Relaxed point defects in BeZn7TeSe7 (R3m)

Each is one defect in a periodic cell, named by the atoms that it adds and removes. Nearby atoms may have rearranged, and its site needn't be the most stable one. Unless it was free, the lattice is the bulk crystal's, which may come from another functional.

Be in place of one Te atom (Be5Se28Te3Zn28, charge -2), loosely relaxed in r2SCAN:
64
Lattice="0 9.2529 6.5417 8.0133 -4.6265 6.5417 8.0133 4.6265 -6.5417" pbc="T T T"
Se 8.001 4.646 -4.215
Zn 7.982 2.337 -3.264
Se 8.008 2.194 -0.777
Te 4.032 2.317 -0.845
Te 12.042 2.32 -0.832
Se 5.938 5.784 -0.777
Se 10.12 5.832 -0.791
Te 7.939 9.261 -0.827
Be 15.996 0.036 -0.003
Zn 9.939 3.503 0.026
Zn 8.028 6.828 -0.003
Be 4.049 6.87 -0.007
Zn 6.131 3.493 0.16
Se 8.009 0.013 2.34
Se 4.013 6.937 2.343
Se 12.006 6.956 2.344
Se 14.049 3.44 2.407
Se 2.036 3.467 2.443
Se 9.989 3.524 2.447
Se 8.031 7.108 2.403
Se 11.963 0.009 2.453
Se 4.059 0.071 2.478
Se 5.958 10.444 2.46
Se 10.015 10.489 2.459
Se 6.182 3.592 2.603
Zn 12.047 4.598 3.206
Zn 13.997 1.123 3.263
Zn 2.011 1.156 3.263
Zn 9.98 1.211 3.305
Zn 6.072 1.25 3.339
Zn 4.071 4.617 3.301
Zn 5.987 8.115 3.308
Zn 2.024 8.164 3.294
Zn 10.039 8.187 3.334
Zn 8.347 5.082 3.644
Be 7.59 4.375 5.557
Se 8.013 -2.417 5.707
Se 12.054 4.402 5.703
Se 10.137 1.207 5.801
Se 5.989 1.354 5.82
Se 3.871 4.506 5.766
Se 6.104 8.132 5.774
Se 9.832 8.059 5.766
Se 1.892 8.199 5.79
Se 14.072 8.186 5.773
Zn 9.669 4.812 5.877
Zn 6.087 5.615 6.368
Zn 9.942 -1.118 6.544
Zn 6.126 -1.005 6.501
Be 4.008 2.344 6.539
Zn 11.885 9.118 6.541
Be 8.02 9.231 6.516
Zn 2.023 5.852 6.561
Zn 13.863 5.864 6.573
Zn 4.046 9.157 6.58
Zn 8.295 2.729 6.769
Se 9.949 5.712 8.751
Se 5.997 5.787 8.912
Se 8.025 2.31 9.13
Zn 11.868 6.897 9.64
Zn 8.033 -0.033 9.703
Zn 8.041 6.891 9.715
Zn 4.059 6.981 9.688
Zn 5.991 3.512 9.802

Be in place of one Te atom (Be5Se28Te3Zn28, charge -4), loosely relaxed in r2SCAN:
64
Lattice="0 9.2529 6.5417 8.0133 -4.6265 6.5417 8.0133 4.6265 -6.5417" pbc="T T T"
Se 7.99 4.638 -4.214
Te 12.041 2.306 -0.881
Se 8.011 2.24 -0.808
Te 4.023 2.268 -0.834
Se 10.077 5.818 -0.804
Se 5.88 5.854 -0.788
Te 8.059 9.263 -0.837
Be 7.971 0.05 -0.029
Be 16.017 0.002 0.004
Zn 6.087 3.533 0.018
Zn 7.995 6.842 0.009
Be 11.959 6.953 -0.035
Zn 9.977 3.487 0.086
Se 3.976 6.95 2.35
Se 4.01 -0.022 2.433
Se 7.988 0.03 2.357
Se 1.968 3.454 2.429
Se 5.951 3.489 2.424
Se 11.977 6.942 2.353
Se 7.968 6.988 2.416
Se 6.003 10.441 2.429
Se 10.036 10.416 2.433
Se 11.969 0.054 2.469
Se 13.947 3.487 2.469
Se 9.866 3.553 2.481
Zn 2.01 1.143 3.254
Zn 5.995 1.199 3.296
Zn 13.999 1.17 3.271
Zn 9.956 1.271 3.349
Zn 3.968 4.61 3.32
Zn 11.885 4.62 3.35
Zn 5.997 8.129 3.312
Zn 9.973 8.088 3.295
Zn 8.025 11.562 3.25
Zn 7.741 4.791 3.655
Be 8.71 4.243 5.443
Se 8.005 -2.425 5.781
Se 5.816 1.206 5.78
Se 10.059 1.251 5.811
Se 4.119 4.476 5.763
Se 11.945 4.541 5.814
Se 1.913 8.149 5.771
Se 6.201 8.068 5.759
Se 14.115 8.156 5.777
Se 9.881 8.257 5.78
Zn 6.954 5.27 6.113
Zn 9.974 -1.058 6.51
Be 11.941 2.353 6.524
Zn 7.731 2.746 6.545
Zn 2.213 5.768 6.517
Zn 13.91 5.766 6.51
Zn 4.126 9.075 6.517
Zn 6.079 -1.086 6.574
Zn 9.507 5.839 6.556
Zn 12.005 9.168 6.572
Se 6.091 5.736 8.792
Se 7.968 2.307 9.03
Se 10.003 5.823 9.037
Zn 4.145 6.859 9.632
Zn 7.976 -0.003 9.691
Zn 12.007 6.971 9.696
Zn 5.992 3.529 9.808
Zn 9.977 3.488 9.796
Zn 7.953 6.92 9.813

Be in place of one Te atom (Be5Se28Te3Zn28, charge +3, atomic moments summing to 0.4 μB), relaxed in r2SCAN:
64
Lattice="0 9.2529 6.5417 8.0133 -4.6265 6.5417 8.0133 4.6265 -6.5417" pbc="T T T"
Se 8.038 4.646 -4.209
Zn 8.048 2.353 -3.259
Zn 10.01 5.781 -3.254
Zn 6.065 5.793 -3.249
Se 8.07 2.204 -0.754
Te 4.041 2.336 -0.798
Te 12.029 2.367 -0.83
Se 5.93 5.895 -0.752
Se 10.132 5.857 -0.758
Te 8.064 9.241 -0.835
Zn 6.167 3.564 -0.156
Be 0.027 0.026 0.013
Be 8.048 0.006 0.029
Be 4.018 6.987 0.026
Zn 14.184 3.262 0.129
Zn 9.94 3.563 0.112
Zn 8.046 6.833 0.1
Be 11.968 6.927 0.065
Zn 9.933 10.643 0.124
Se 8.073 0.006 2.323
Se 4.035 6.994 2.322
Se 12.043 6.957 2.335
Se 3.992 -0.012 2.438
Se 1.973 3.475 2.441
Se 12.063 0.032 2.46
Se 14.037 3.506 2.49
Se 6.048 10.437 2.465
Se 10.053 10.407 2.489
Se 5.99 3.464 2.571
Se 9.979 3.509 2.571
Se 8.024 6.909 2.558
Zn 3.898 4.717 3.138
Zn 8.043 -2.278 3.248
Zn 6.035 1.015 3.151
Zn 10.068 1.161 3.261
Zn 7.999 4.638 3.322
Zn 12.025 4.668 3.257
Zn 2.051 8.104 3.262
Zn 6.032 8.138 3.26
Zn 10.06 8.08 3.261
Zn 14.021 8.098 3.3
Be 5.979 3.453 4.852
Se 8.089 -2.421 5.726
Se 10.129 1.306 5.745
Se 5.925 1.356 5.698
Se 4.128 4.47 5.693
Se 12.042 4.533 5.743
Se 6.189 8.125 5.745
Se 1.936 8.221 5.736
Se 9.929 8.161 5.746
Se 14.156 8.186 5.761
Zn 9.956 -1.042 6.559
Zn 8.056 2.205 6.568
Zn 5.942 5.878 6.568
Zn 14.002 5.868 6.577
Zn 4.071 9.143 6.556
Zn 12.064 9.19 6.57
Zn 10.411 6.011 6.659
Se 8.028 2.412 8.943
Se 6.09 5.759 8.947
Se 10.022 5.788 8.985
Zn 8.026 0.081 9.679
Zn 4.071 6.928 9.68
Zn 12.057 6.969 9.717

Be in place of one Te atom (Be5Se28Te3Zn28, charge -1, atomic moments summing to 0.6 μB), relaxed in r2SCAN:
64
Lattice="0 9.2529 6.5417 8.0133 -4.6265 6.5417 8.0133 4.6265 -6.5417" pbc="T T T"
Se 8.01 4.664 -4.222
Zn 8.012 2.347 -3.287
Te 4.042 2.247 -0.924
Se 8.042 2.23 -0.802
Te 12.087 2.426 -0.822
Se 5.98 5.858 -0.821
Se 10.181 5.885 -0.771
Te 7.946 9.251 -0.752
Be 15.985 0.04 0.004
Zn 1.971 3.416 0.014
Zn 6.104 3.531 -0.039
Be 4.087 6.918 -0.033
Zn 9.947 3.558 0.085
Zn 8.07 6.821 0.089
Se 8.018 0.037 2.315
Se 4.012 6.968 2.322
Se 12.011 6.991 2.33
Se 11.994 0.033 2.414
Se 1.981 3.456 2.445
Se 13.98 3.526 2.415
Se 5.981 3.558 2.387
Se 5.986 10.451 2.422
Se 4.066 0.05 2.477
Se 9.872 3.563 2.528
Se 8.021 6.934 2.525
Se 10.024 10.447 2.468
Zn 10.001 1.225 3.237
Zn 14.016 1.183 3.221
Zn 6.076 1.277 3.244
Zn 16.007 4.564 3.242
Zn 2.025 1.149 3.281
Zn 11.94 4.649 3.252
Zn 3.975 4.652 3.259
Zn 2.042 8.149 3.345
Zn 6.014 8.132 3.251
Zn 10.017 8.138 3.351
Zn 7.815 4.759 3.64
Se 8.001 -2.384 5.708
Se 10.287 1.092 5.743
Be 7.455 3.91 5.674
Se 11.894 4.46 5.745
Se 3.958 4.605 5.733
Se 6.166 8.139 5.732
Se 14.083 8.191 5.734
Se 6.133 1.642 5.753
Se 9.866 8.072 5.784
Se 1.897 8.21 5.813
Zn 6.267 5.697 6.221
Zn 6.186 -0.891 6.523
Be 4.032 2.474 6.54
Zn 9.473 4.756 6.487
Zn 13.808 5.85 6.527
Zn 11.931 9.178 6.501
Be 8.072 9.263 6.49
Zn 2.052 5.87 6.576
Zn 4.079 9.114 6.584
Zn 8.606 2.422 6.832
Se 9.919 5.727 8.822
Se 6.032 5.79 8.837
Se 8.053 2.278 9.163
Zn 11.916 6.922 9.574
Zn 4.074 6.946 9.679
Zn 7.988 6.943 9.734
Zn 6.002 3.532 9.769

Be in place of one Te atom (Be5Se28Te3Zn28, charge -3, atomic moments summing to 0.6 μB), loosely relaxed in r2SCAN:
64
Lattice="0 9.2529 6.5417 8.0133 -4.6265 6.5417 8.0133 4.6265 -6.5417" pbc="T T T"
Se 8.001 4.643 -4.216
Zn 7.996 2.323 -3.28
Te 4 2.294 -0.869
Se 7.999 2.224 -0.797
Te 12.014 2.286 -0.841
Se 5.923 5.811 -0.794
Se 10.104 5.837 -0.797
Te 7.966 9.26 -0.83
Be 8.024 0.021 -0.026
Be 15.998 0.019 0.001
Zn 9.941 3.511 0.019
Zn 8.015 6.833 0.004
Be 4.034 6.911 -0.015
Zn 6.073 3.497 0.093
Se 8.003 0.029 2.349
Se 4.019 6.939 2.35
Se 11.972 0.013 2.447
Se 2.031 3.47 2.449
Se 10.009 3.511 2.427
Se 14.029 3.455 2.425
Se 12.006 6.957 2.351
Se 8.035 7.052 2.41
Se 5.973 10.434 2.447
Se 10.017 10.462 2.437
Se 4.045 0.051 2.468
Se 6.12 3.555 2.49
Zn 13.997 1.141 3.255
Zn 2.013 1.156 3.26
Zn 9.979 1.221 3.307
Zn 6.051 1.268 3.344
Zn 4.087 4.604 3.311
Zn 12.021 4.613 3.262
Zn 6.013 8.101 3.303
Zn 10.023 8.16 3.334
Zn 8.303 4.954 3.641
Be 7.621 4.336 5.524
Se 7.999 -2.419 5.748
Se 12 4.452 5.742
Se 10.163 1.193 5.792
Se 5.919 1.273 5.812
Se 3.974 4.504 5.776
Se 9.827 8.096 5.775
Se 1.893 8.175 5.786
Se 6.125 8.182 5.773
Se 14.08 8.167 5.768
Zn 9.544 5.053 6.063
Zn 6.329 5.698 6.438
Zn 6.067 -1.042 6.514
Be 4.013 2.332 6.522
Zn 2.09 5.804 6.526
Zn 13.865 5.824 6.549
Zn 11.896 9.101 6.539
Zn 9.943 -1.114 6.552
Zn 4.041 9.144 6.573
Zn 8.297 2.718 6.672
Se 9.959 5.745 8.827
Se 6.014 5.806 8.965
Se 8.033 2.306 9.087
Zn 11.901 6.909 9.637
Zn 8.026 -0.02 9.701
Zn 4.047 6.966 9.688
Zn 6.011 3.503 9.787
Zn 10.033 3.529 9.828
Zn 8.043 6.92 9.767

Te in place of one Be atom (Be7Se56Te9Zn56, charge +2), relaxed in r2SCAN:
128
Lattice="-8.0133 4.6265 13.0834 -8.0133 -4.6265 -13.0834 0 -9.2529 13.0834" pbc="T T T"
Se -8.014 -4.624 -10.308
Se -8.015 -7.071 -7.263
Se -10.132 -3.404 -7.266
Se -5.896 -3.402 -7.263
Zn -9.952 -5.741 -6.503
Zn -6.083 -5.741 -6.505
Zn -8.017 -2.391 -6.504
Se -8.015 -9.203 -4.232
Se -11.99 -2.33 -4.23
Se -4.051 -2.336 -4.233
Se -10.025 -5.778 -4.08
Se -6.015 -5.78 -4.08
Se -8.022 -2.309 -4.08
Zn -8.02 -4.623 -3.369
Se -8.016 -11.311 -0.931
Se -13.813 -1.277 -0.934
Se -2.229 -1.283 -0.933
Se -10.129 -7.987 -0.791
Se -5.898 -7.984 -0.789
Se -11.988 -4.773 -0.787
Se -4.048 -4.78 -0.788
Te -8.017 -4.625 -0.825
Se -9.873 -1.111 -0.788
Se -6.162 -1.115 -0.791
Zn -8.017 -7.017 0.039
Zn -10.095 -3.424 0.041
Zn -5.945 -3.429 0.04
Zn -10.061 -10.238 0.075
Zn -5.971 -10.24 0.076
Zn -13.905 -3.581 0.078
Zn -2.131 -3.588 0.075
Zn -11.863 -0.046 0.078
Zn -4.178 -0.048 0.074
Se -12.019 -6.938 2.337
Se -4.005 -6.94 2.337
Se -8.014 0 2.337
Se -10.024 -10.396 2.477
Se -5.997 -10.394 2.479
Se -8.013 -6.93 2.458
Se -14.019 -3.479 2.478
Se -10.007 -3.475 2.462
Se -6.019 -3.474 2.459
Se -2.01 -3.487 2.478
Se -12.009 0.001 2.478
Se -4.022 0 2.476
Zn -8.013 -9.231 3.185
Zn -12.002 -2.323 3.184
Zn -4.026 -2.324 3.185
Zn -10.031 -5.79 3.282
Zn -6 -5.789 3.278
Zn -8.015 -2.296 3.282
Te -8.015 -9.247 5.726
Te -12.019 -2.314 5.724
Te -4.013 -2.315 5.726
Se -12.018 -9.374 5.762
Se -4.009 -9.375 5.762
Se -14.124 -5.719 5.76
Se -9.911 -5.72 5.763
Se -6.112 -5.724 5.76
Se -1.898 -5.72 5.761
Se -8.015 -2.435 5.763
Se -10.122 1.212 5.76
Se -5.904 1.216 5.762
Zn -13.933 -8.041 6.527
Zn -2.097 -8.042 6.525
Zn -8.015 2.208 6.527
Zn -10.109 -8.036 6.558
Zn -5.925 -8.041 6.557
Zn -12.016 -4.727 6.558
Zn -4.012 -4.729 6.557
Be -8.01 -4.628 6.557
Zn -9.928 -1.11 6.559
Zn -6.108 -1.106 6.557
Se -8.014 -4.626 8.878
Se -14.015 -8.084 8.974
Se -10.009 -8.092 8.993
Se -6.021 -8.094 8.991
Se -2.015 -8.09 8.971
Se -12.018 -4.616 8.993
Se -4.013 -4.619 8.99
Se -10.024 -1.163 8.993
Se -6.009 -1.165 8.993
Se -8.02 2.3 8.974
Zn -12.001 -6.925 9.696
Zn -4.029 -6.927 9.693
Zn -8.016 -0.024 9.696
Zn -10.023 -10.396 9.804
Zn -6.027 -10.397 9.797
Zn -8.015 -6.917 9.819
Zn -14.015 -3.464 9.801
Zn -10.004 -3.477 9.815
Zn -6.03 -3.479 9.818
Zn -2.022 -3.462 9.797
Zn -12.021 -0.009 9.802
Zn -4.022 -0.001 9.804
Se -8.015 -7.06 12.306
Te -12.019 -6.938 12.252
Te -4.01 -6.937 12.252
Se -10.116 -3.412 12.303
Se -5.906 -3.408 12.305
Te -8.014 0 12.253
Be -8.014 -9.241 13.108
Te -0.009 -9.247 13.09
Zn -9.92 -5.728 13.106
Zn -6.108 -5.726 13.103
Zn -8.012 -2.423 13.106
Be -12.004 -2.322 13.109
Be -4.017 -2.319 13.107
Se -10.016 -5.786 15.533
Se -6 -5.788 15.531
Se -8.01 -2.311 15.533
Zn -8.008 -4.629 16.247
Zn -9.984 -8.088 16.366
Zn -6.044 -8.09 16.367
Zn -11.992 -4.597 16.369
Zn -4.029 -4.598 16.368
Zn -10.027 -1.194 16.368
Zn -6 -1.188 16.366
Zn -13.908 -8.025 16.467
Zn -2.124 -8.027 16.466
Zn -8.017 2.179 16.466
Te -8.015 -4.625 18.8
Be -12.009 -6.935 19.632
Be -4.016 -6.934 19.633
Be -8.012 -0.011 19.632
Zn -10.067 -5.807 22.688
Zn -5.98 -5.8 22.68
Zn -8.017 -2.258 22.688

One Be vacancy (Be7Se56Te8Zn56, charge -2), relaxed in r2SCAN:
127
Lattice="-8.0133 4.6265 13.0834 -8.0133 -4.6265 -13.0834 0 -9.2529 13.0834" pbc="T T T"
Se -8.014 -4.625 -10.654
Zn -8.017 -6.849 -9.781
Zn -9.942 -3.511 -9.782
Zn -6.089 -3.511 -9.782
Se -8.015 -7.074 -7.292
Se -10.13 -3.404 -7.294
Se -5.893 -3.401 -7.293
Be -8.011 -9.242 -6.514
Zn -9.928 -5.73 -6.518
Zn -6.107 -5.727 -6.519
Zn -8.014 -2.416 -6.518
Be -12.008 -2.319 -6.515
Be -4.014 -2.32 -6.514
Se -8.013 -9.232 -4.22
Se -12.001 -2.323 -4.222
Se -4.023 -2.322 -4.22
Se -10.021 -5.785 -4.085
Se -6.005 -5.785 -4.085
Se -8.013 -2.308 -4.085
Zn -8.014 -4.626 -3.366
Zn -10.005 -8.1 -3.265
Zn -6.026 -8.1 -3.261
Zn -12.019 -4.609 -3.261
Zn -4.011 -4.609 -3.26
Zn -10.03 -1.165 -3.262
Zn -6.001 -1.164 -3.264
Zn -8.017 -11.5 -3.192
Zn -13.969 -1.187 -3.196
Zn -2.061 -1.186 -3.192
Se -8.017 -11.594 -0.797
Se -10.133 -8.012 -0.781
Se -5.89 -8.011 -0.779
Se -12.006 -4.775 -0.779
Se -4.021 -4.772 -0.779
Te -8.015 -4.625 -0.811
Se -14.039 -1.147 -0.802
Se -9.88 -1.094 -0.78
Se -6.141 -1.097 -0.781
Se -1.98 -1.139 -0.798
Zn -9.882 -10.341 -0.018
Zn -6.154 -10.341 -0.018
Zn -8.013 -7.044 0.018
Be -12.009 -6.937 0.01
Be -4.013 -6.935 0.009
Zn -13.897 -3.385 -0.017
Zn -10.113 -3.414 0.016
Zn -5.92 -3.417 0.018
Zn -2.134 -3.378 -0.018
Zn -12.03 -0.152 -0.018
Zn -3.997 -0.15 -0.018
Be -8.009 -0.01 0.01
Se -12.021 -6.939 2.339
Se -4.004 -6.94 2.339
Se -8.013 0.002 2.339
Se -10.026 -10.429 2.444
Se -6.003 -10.429 2.444
Se -14.046 -3.464 2.443
Se -1.982 -3.464 2.444
Se -12.035 0.018 2.443
Se -3.993 0.02 2.444
Se -8.013 -6.942 2.458
Se -10.019 -3.467 2.457
Se -6.007 -3.467 2.458
Zn -8.015 -9.284 3.149
Zn -12.049 -2.296 3.149
Zn -3.98 -2.294 3.15
Zn -12 -9.251 3.269
Zn -4.032 -9.252 3.269
Zn -14.015 -5.761 3.268
Zn -10.027 -5.786 3.267
Zn -6.002 -5.787 3.265
Zn -2.016 -5.76 3.269
Zn -8.015 -2.301 3.268
Zn -10.031 1.139 3.268
Zn -6 1.14 3.269
Te -8.015 -9.255 5.714
Te -12.026 -2.31 5.715
Te -4.005 -2.31 5.715
Se -12.025 -9.374 5.768
Se -4.004 -9.374 5.768
Se -14.127 -5.727 5.767
Se -9.912 -5.722 5.765
Se -6.11 -5.725 5.764
Se -1.896 -5.724 5.767
Se -8.014 -2.432 5.766
Se -10.117 1.219 5.767
Se -5.907 1.223 5.767
Zn -10.107 -8.052 6.569
Zn -5.926 -8.055 6.571
Zn -13.943 -8.047 6.599
Zn -2.091 -8.045 6.599
Zn -12.027 -4.719 6.571
Zn -4 -4.72 6.57
Be -8.011 -4.627 6.559
Zn -9.94 -1.103 6.571
Zn -6.093 -1.099 6.569
Zn -8.015 2.22 6.598
Se -8.012 -4.626 8.882
Se -14.046 -8.109 9.017
Se -10.018 -8.095 9.003
Se -6.008 -8.094 9.004
Se -1.982 -8.108 9.016
Se -12.02 -4.629 9.004
Se -4.007 -4.628 9.003
Se -10.015 -1.154 9.005
Se -6.011 -1.154 9.003
Se -8.013 2.34 9.016
Zn -12.048 -6.954 9.739
Zn -3.981 -6.954 9.739
Zn -8.014 0.032 9.739
Zn -8.015 -6.934 9.821
Zn -10.016 -3.47 9.82
Zn -6.015 -3.47 9.821
Se -8.015 -7.061 12.309
Te -12.032 -6.945 12.291
Te -4.003 -6.942 12.29
Se -10.118 -3.411 12.308
Se -5.905 -3.407 12.308
Te -8.014 0.014 12.291
Zn -9.947 -5.741 13.104
Zn -6.089 -5.737 13.105
Zn -8.015 -2.394 13.104
Se -10.024 -5.787 15.544
Se -6.004 -5.785 15.545
Se -8.013 -2.304 15.544
Zn -8.016 -4.624 16.253
Te -8.015 -4.625 18.803
